Relaxed structures: R-3m AgScO2(01-12) on F-43m BP(100)

2 cells of AgScO2(01-12) on 4 of BP(100), with [01-1-1] along [01-1]; the film is strained by +0.1% and −0.9% in the plane and +0.6% along its normal. The learned potential PET-MAD placed the film on the substrate, for up to three pairs of terminations. DFT then relaxed up to 6 Å on each side of the interface, with the rest of the substrate held and the rest of the film rigid, and the same atoms of each slab alone.

The strained slab of R-3m AgScO2(01-12) alone (14 Ag, 28 O and 14 Sc atoms), relaxed in r2SCAN+rVV10:
56
Lattice="0 6.4021 0 -6.4021 0 0 0 0 30.24" pbc="T T F"
O -3.207 5.003 6.626
O -0.006 5.003 6.625
Sc -4.808 3.959 7.231
Sc -1.607 3.958 7.231
Ag -3.207 0.554 7.253
Ag -0.006 0.554 7.253
O -3.207 2.569 7.7
O -0.006 2.569 7.7
O -4.808 4.208 9.241
O -1.607 4.208 9.241
Sc -3.207 2.934 9.776
Sc -0.006 2.934 9.776
Ag -4.808 6.174 9.843
Ag -1.607 6.174 9.842
O -4.808 1.745 10.407
O -1.607 1.745 10.407
O -3.207 3.457 11.847
O -0.006 3.457 11.847
Sc -4.808 2.219 12.451
Sc -1.607 2.219 12.451
Ag -3.207 5.42 12.451
Ag -0.006 5.42 12.451
O -3.207 0.981 13.056
O -0.006 0.981 13.056
O -4.808 2.672 14.516
O -1.607 2.672 14.516
Sc -3.207 1.434 15.121
Sc -0.006 1.434 15.121
Ag -4.808 4.635 15.121
Ag -1.607 4.635 15.121
O -4.808 0.196 15.725
O -1.607 0.196 15.725
O -3.207 1.887 17.186
O -0.006 1.887 17.186
Sc -4.808 0.649 17.791
Sc -1.607 0.649 17.791
Ag -3.207 3.85 17.791
Ag -0.006 3.85 17.791
O -3.207 5.813 18.395
O -0.006 5.813 18.395
O -4.807 1.115 19.831
O -1.606 1.115 19.831
Ag -4.806 3.088 20.39
Ag -1.605 3.088 20.39
Sc -3.208 6.329 20.464
Sc -0.006 6.329 20.464
O -4.807 5.057 20.997
O -1.606 5.057 20.997
O -3.207 0.286 22.539
O -0.006 0.286 22.539
Ag -3.208 2.303 23.013
Ag -0.007 2.303 23.013
Sc -4.806 5.303 23.007
Sc -1.605 5.303 23.007
O -3.208 4.263 23.624
O -0.007 4.263 23.624

The interface (14 Ag, 40 B, 28 O, 40 P and 14 Sc atoms), relaxed in r2SCAN+rVV10:
136
Lattice="0 6.4021 0 -6.4021 0 0 0 0 56" pbc="T T F"
P -3.2 1.593 7.067
P -6.401 4.794 7.067
B -4.329 1.6 8.537
B -2.072 1.602 8.54
B -5.274 4.803 8.54
B -1.128 4.801 8.537
P -4.801 0 9.517
P -1.599 0 9.515
P -4.8 3.201 9.515
P -1.599 3.201 9.517
B -6.401 0.044 10.671
B -6.401 3.156 10.672
B -3.2 3.245 10.671
B -3.2 6.357 10.672
P -3.2 1.6 11.783
P 0 1.599 11.822
P -6.401 4.801 11.783
P -3.201 4.801 11.822
B -4.802 1.601 12.934
B -1.601 1.601 12.934
B -4.802 4.802 12.934
B -1.601 4.802 12.934
P -4.802 0 14.066
P -1.601 0 14.066
P -4.802 3.201 14.066
P -1.601 3.201 14.066
B -3.201 0 15.197
B 0 0 15.197
B -3.201 3.201 15.197
B 0 3.201 15.197
P -3.201 1.601 16.329
P 0 1.601 16.329
P -3.201 4.802 16.329
P 0 4.802 16.329
B -4.802 1.601 17.461
B -1.601 1.601 17.461
B -4.802 4.802 17.461
B -1.601 4.802 17.461
P -4.802 0 18.593
P -1.601 0 18.593
P -4.802 3.201 18.593
P -1.601 3.201 18.593
B -3.201 0 19.724
B 0 0 19.724
B -3.201 3.201 19.724
B 0 3.201 19.724
P -3.201 1.601 20.856
P 0 1.601 20.856
P -3.201 4.802 20.856
P 0 4.802 20.856
B -4.802 1.601 21.988
B -1.601 1.601 21.988
B -4.802 4.802 21.988
B -1.601 4.802 21.988
P -4.802 0 23.12
P -1.601 0 23.12
P -4.802 3.201 23.12
P -1.601 3.201 23.12
B -6.399 0.019 24.248
B -6.399 3.183 24.246
B -3.204 3.208 24.256
B -3.204 6.396 24.258
P -6.383 4.801 25.317
P -3.22 1.602 25.391
P -0.003 1.603 25.442
P -3.19 4.8 25.394
B -4.841 4.802 26.469
B -1.517 4.803 26.461
B -4.777 1.602 26.604
B -1.663 1.603 26.554
P -4.768 3.294 27.704
P -1.614 3.26 27.665
P -4.768 6.312 27.698
P -1.612 6.348 27.66
B -6.401 0.357 28.6
B -0.001 2.844 28.606
B -3.166 5.752 28.644
B -3.166 3.865 28.653
P -6.173 1.596 29.987
P -3.161 4.823 30.307
Ag -4.054 1.613 30.847
O -1.807 4.843 31.172
Ag -4.877 4.849 31.798
O -2.35 1.661 31.975
Sc -1.175 0.161 32.517
Sc -1.188 3.167 32.531
O -6.388 1.666 33.126
O -0.035 4.865 33.118
O -1.729 0.053 34.483
O -1.732 3.277 34.49
Sc -0.46 1.664 35.129
Sc -0.483 4.868 35.136
Ag -3.683 0.068 35.168
Ag -3.685 3.264 35.174
O -5.668 0.062 35.757
O -5.67 3.269 35.757
O -1 1.667 37.193
O -1 4.869 37.193
Sc -6.164 0.067 37.797
Ag -2.963 1.667 37.797
Sc -6.164 3.268 37.797
Ag -2.963 4.868 37.797
O -4.926 1.667 38.402
O -4.926 4.869 38.402
O -0.215 0.067 39.863
O -0.215 3.268 39.863
Ag -2.178 0.067 40.467
Sc -5.379 1.667 40.467
Ag -2.178 3.268 40.467
Sc -5.379 4.869 40.467
O -4.141 0.067 41.072
O -4.141 3.268 41.072
O -5.832 1.667 42.532
O -5.832 4.869 42.532
Sc -4.594 0.067 43.137
Ag -1.393 1.667 43.137
Sc -4.594 3.268 43.137
Ag -1.393 4.868 43.137
O -3.356 1.667 43.742
O -3.356 4.869 43.742
O -5.059 0.066 45.177
O -5.059 3.267 45.177
Ag -0.631 0.066 45.737
Ag -0.631 3.267 45.737
Sc -3.872 1.668 45.81
Sc -3.872 4.869 45.81
O -2.6 0.066 46.343
O -2.6 3.268 46.343
O -4.231 1.667 47.886
O -4.231 4.869 47.886
Sc -2.846 0.066 48.353
Ag -6.248 1.668 48.359
Sc -2.846 3.267 48.353
Ag -6.248 4.869 48.359
O -1.806 1.669 48.97
O -1.806 4.87 48.97
